Relaxed structures: P213 CoSi(100) on P-4m2 InGaAs2(100) [zincblende (110)]

4 cells of CoSi(100) on 3 of InGaAs2(100), with [011] along [001]; the film is strained by +0.1% and −4.2% in the plane and +1.9% along its normal. The learned potential PET-MAD placed the film on the substrate, for up to three pairs of terminations. DFT then relaxed up to 6 Å on each side of the interface, with the rest of the substrate held and the rest of the film rigid, and the same atoms of each slab alone.

The strained slab of P213 CoSi(100) alone (48 Co and 48 Si atoms), relaxed in r2SCAN+rVV10:
96
Lattice="0 5.929 0 -12.3861 0 0 0 0 25.6" pbc="T T F"
Si -9.284 1.749 6.844
Si -3.091 1.749 6.844
Si -12.381 4.714 6.844
Si -6.188 4.714 6.844
Co -11.408 2.658 6.886
Co -5.215 2.658 6.886
Co -8.312 5.623 6.886
Co -2.119 5.623 6.886
Si -6.79 1.208 7.508
Si -0.597 1.208 7.508
Si -9.887 4.173 7.508
Si -3.694 4.173 7.508
Co -10.816 0.289 7.74
Co -4.623 0.289 7.74
Co -7.719 3.253 7.74
Co -1.526 3.253 7.74
Si -8.925 0.305 9.022
Si -2.732 0.305 9.022
Co -9.893 2.416 9.021
Co -3.7 2.416 9.021
Si -12.021 3.27 9.022
Si -5.828 3.27 9.022
Co -6.797 5.38 9.021
Co -0.604 5.38 9.021
Si -11.451 0.884 9.86
Si -5.258 0.884 9.86
Co -7.448 1.787 9.93
Co -1.255 1.787 9.93
Si -8.354 3.849 9.86
Si -2.161 3.849 9.86
Co -10.545 4.752 9.93
Co -4.352 4.752 9.93
Co -11.435 2.673 11.227
Co -5.242 2.673 11.227
Co -8.338 5.638 11.227
Co -2.145 5.638 11.227
Si -9.313 1.814 11.267
Si -3.12 1.814 11.267
Si -6.216 4.778 11.267
Si -0.023 4.778 11.267
Si -6.795 1.246 12.096
Si -0.602 1.246 12.096
Si -9.892 4.21 12.096
Si -3.699 4.21 12.096
Co -10.8 0.331 12.153
Co -4.607 0.331 12.153
Co -7.703 3.295 12.153
Co -1.51 3.295 12.153
Si -8.942 0.317 13.497
Si -2.749 0.317 13.497
Co -9.912 2.422 13.454
Co -3.719 2.422 13.454
Si -12.039 3.281 13.497
Si -5.846 3.281 13.497
Co -6.816 5.387 13.454
Co -0.623 5.387 13.454
Si -11.457 0.882 14.315
Si -5.264 0.882 14.315
Si -8.361 3.846 14.315
Si -2.168 3.846 14.315
Co -7.449 1.796 14.364
Co -1.256 1.796 14.364
Co -10.546 4.761 14.364
Co -4.353 4.761 14.364
Co -11.448 2.675 15.641
Co -5.255 2.675 15.641
Co -8.351 5.64 15.641
Co -2.158 5.64 15.641
Si -9.314 1.818 15.707
Si -3.121 1.818 15.707
Si -6.218 4.783 15.707
Si -0.025 4.783 15.707
Co -10.812 0.344 16.532
Co -4.619 0.344 16.532
Si -6.801 1.257 16.545
Si -0.608 1.257 16.545
Co -7.715 3.308 16.532
Co -1.522 3.308 16.532
Si -9.898 4.221 16.545
Si -3.705 4.221 16.545
Co -9.925 2.39 17.826
Co -3.732 2.39 17.826
Co -6.828 5.355 17.826
Co -0.635 5.355 17.826
Si -8.946 0.306 18.031
Si -2.753 0.306 18.031
Si -12.042 3.271 18.031
Si -5.849 3.271 18.031
Si -11.535 0.922 18.745
Si -5.342 0.922 18.745
Co -7.444 1.844 18.664
Co -1.251 1.844 18.664
Si -8.438 3.886 18.745
Si -2.245 3.886 18.745
Co -10.54 4.808 18.664
Co -4.347 4.808 18.664

The interface (36 As, 48 Co, 18 Ga, 18 In and 48 Si atoms), relaxed in r2SCAN+rVV10:
168
Lattice="0 5.929 0 -12.3861 0 0 0 0 50.4" pbc="T T F"
As -8.261 1.472 6.66
As -4.133 1.472 6.66
As -0.004 1.472 6.66
Ga -10.325 2.571 7.429
Ga -6.197 2.571 7.429
Ga -2.068 2.571 7.429
In -8.256 0.029 8.895
In -4.128 0.029 8.895
In 0.001 0.029 8.895
As -10.323 4.346 9.09
As -6.194 4.346 9.09
As -2.065 4.346 9.09
As -12.384 1.565 11.066
As -8.255 1.565 11.066
As -4.127 1.565 11.066
Ga -10.32 2.944 11.132
Ga -6.191 2.944 11.132
Ga -2.063 2.944 11.132
In -8.257 0 13.167
In -4.129 0 13.167
In 0 0 13.167
As -10.322 4.327 13.167
As -6.193 4.327 13.167
As -2.064 4.327 13.167
As -8.257 1.602 15.231
As -4.129 1.602 15.231
As 0 1.602 15.231
Ga -10.322 2.965 15.231
Ga -6.193 2.965 15.231
Ga -2.064 2.965 15.231
In -8.257 0 17.296
In -4.129 0 17.296
In 0 0 17.296
As -10.322 4.327 17.296
As -6.193 4.327 17.296
As -2.064 4.327 17.296
As -8.257 1.602 19.36
As -4.129 1.602 19.36
As 0 1.602 19.36
Ga -10.322 2.965 19.36
Ga -6.193 2.965 19.36
Ga -2.064 2.965 19.36
In -8.257 0 21.424
In -4.129 0 21.424
In 0 0 21.424
As -10.322 4.327 21.424
As -6.193 4.327 21.424
As -2.064 4.327 21.424
As -8.257 1.602 23.489
As -4.129 1.602 23.489
As 0 1.602 23.489
Ga -10.322 2.965 23.489
Ga -6.193 2.965 23.489
Ga -2.064 2.965 23.489
As -10.335 4.362 25.514
As -6.183 4.363 25.491
In -8.262 0.001 25.575
In -4.111 0.009 25.566
In -0.013 0.022 25.567
As -2.058 4.324 25.562
Ga -6.22 2.981 27.501
As -4.155 1.628 27.631
As -12.343 1.652 27.614
As -8.264 1.66 27.602
Ga -2.075 2.923 27.608
Ga -10.262 3.04 27.573
As -6.348 4.5 29.437
As -10.142 4.31 29.64
As -2.141 4.291 29.642
In -12.27 5.927 29.619
In -4.208 0.011 29.7
In -8.333 0.31 29.833
Si -7.059 4.399 31.735
Co -6.122 0.678 31.804
Co -9.319 3.658 31.808
Co -2.999 3.725 31.823
Si -10.286 1.61 31.86
Si -4.002 1.651 31.864
Si -0.898 4.609 31.947
Co -12.346 0.734 32.014
Si -7.74 2.124 32.454
Si -1.573 2.148 32.549
Co -8.622 0.066 32.646
Si -10.849 5.095 32.606
Si -4.657 5.059 32.647
Co -2.474 0.11 32.843
Co -5.557 3.012 32.816
Co -11.807 3.059 32.843
Si -6.792 0.081 34.008
Co -4.664 0.921 34.038
Co -7.783 3.882 33.975
Si -0.598 0.094 34.126
Co -10.83 0.939 34.078
Si -9.887 3.038 34.05
Si -3.689 3.045 34.076
Co -1.591 3.893 34.083
Si -6.242 2.457 34.899
Si -0.034 2.465 34.935
Si -9.293 5.42 34.866
Si -3.138 5.433 34.931
Co -8.405 1.548 34.951
Co -2.236 1.567 35.009
Co -11.511 4.527 34.987
Co -5.341 4.523 34.971
Co -6.216 0.67 36.26
Co -0.01 0.673 36.294
Si -10.266 1.534 36.312
Si -4.101 1.532 36.318
Co -9.299 3.643 36.262
Co -3.113 3.639 36.277
Si -7.192 4.496 36.3
Si -0.987 4.497 36.328
Si -7.763 2.1 37.144
Si -1.57 2.1 37.144
Si -10.859 5.064 37.144
Si -4.666 5.064 37.144
Co -8.67 0.05 37.201
Co -2.477 0.05 37.201
Co -11.767 3.015 37.201
Co -5.574 3.015 37.201
Si -6.813 0.065 38.545
Si -0.62 0.065 38.545
Co -10.88 0.923 38.503
Co -4.687 0.923 38.503
Si -9.91 3.029 38.545
Si -3.717 3.029 38.545
Co -7.783 3.888 38.503
Co -1.59 3.888 38.503
Co -8.417 1.55 39.413
Co -2.224 1.55 39.413
Si -6.232 2.464 39.364
Si -0.039 2.464 39.364
Co -11.513 4.514 39.413
Co -5.32 4.514 39.413
Si -9.328 5.429 39.364
Si -3.135 5.429 39.364
Co -6.222 0.67 40.69
Co -0.029 0.67 40.69
Co -9.319 3.635 40.69
Co -3.126 3.635 40.69
Si -10.282 1.527 40.755
Si -4.089 1.527 40.755
Si -7.185 4.492 40.755
Si -0.992 4.492 40.755
Co -8.682 0.037 41.581
Co -2.489 0.037 41.581
Si -7.769 2.089 41.593
Si -1.575 2.089 41.593
Co -11.779 3.002 41.581
Co -5.586 3.002 41.581
Si -10.865 5.053 41.593
Si -4.672 5.053 41.593
Co -10.892 0.955 42.874
Co -4.699 0.955 42.874
Co -7.796 3.92 42.874
Co -1.603 3.92 42.874
Si -6.816 0.075 43.08
Si -0.623 0.075 43.08
Si -9.913 3.04 43.08
Si -3.72 3.04 43.08
Co -8.411 1.502 43.712
Co -2.218 1.502 43.712
Co -11.508 4.466 43.712
Co -5.315 4.466 43.712
Si -6.309 2.424 43.794
Si -0.116 2.424 43.794
Si -9.406 5.388 43.794
Si -3.213 5.388 43.794
